Crystal record: MgCuF3 (P2/m)

MgCuF3 was built from CaCuF3 (P2/m; itself a randomly generated crystal) by replacing Ca by Mg.

The geometry is from PBE (GPAW, 600 eV cutoff) under symmetry constraints. Single-point runs followed with the hybrid HSE06+D3(BJ) (VASP) and mBJ (VASP). Values from the machine-learned potential PET-MAD-S 1.6 follow a separate relaxation.

Computing times, on virtual CPUs of a shared server
Method | k-points | One run
PBE (GPAW) | 7×7×5 | 3.3 min on 2 CPUs
mBJ (VASP) | 7×7×5 | not given
HSE06+D3(BJ) (VASP) | 4×4×3 | not given
PET-MAD-S 1.6 | n/a | under 1 s on 1 CPU
One run is the wall time to compute the 5-atom cell from scratch, at fixed geometry with those k-points, plus any analysis of its bands, orbitals and charges, which differs between methods.

Property | Method and value
Band gap (eV) | PBE gives 1.68, HSE06+D3(BJ) gives 3.39, mBJ gives 2.24
Formation energy (eV/atom) | PBE gives −2.432, PET-MAD-S 1.6 gives −2.705
Volume per atom (Å³) | PBE gives 13.38, PET-MAD-S 1.6 gives 12.26
Bulk modulus (GPa) | PET-MAD-S 1.6 gives 58
Harmonic-mean electron mass (m_e) | PBE gives 0.957, mBJ gives 1.012
Highest TO phonon at Γ (cm⁻¹) | PBE gives 584, PET-MAD-S 1.6 gives 628

In PBE the gap is indirect; the valence edge is mainly Cu d; the conduction edge is mainly Cu d.

At 0 K, PBE finds no imaginary vibration at the zone centre, though PET-MAD-S 1.6 finds it unstable, with imaginary vibration in a supercell of 80 atoms (down to 51i cm⁻¹).

{"space_group": "P2/m (No. 10)", "abc_angstrom": [3.854, 3.141, 5.677], "angles": [90, 103.27, 90], "sites": [["F", "1d", 0.5, 0, 0], ["F", "2n", 0.089, 0.5, 0.2442], ["Mg", "1a", 0, 0, 0], ["Cu", "1h", 0.5, 0.5, 0.5]]}

Mg has 6 F at 1.93 to 2.07 Å.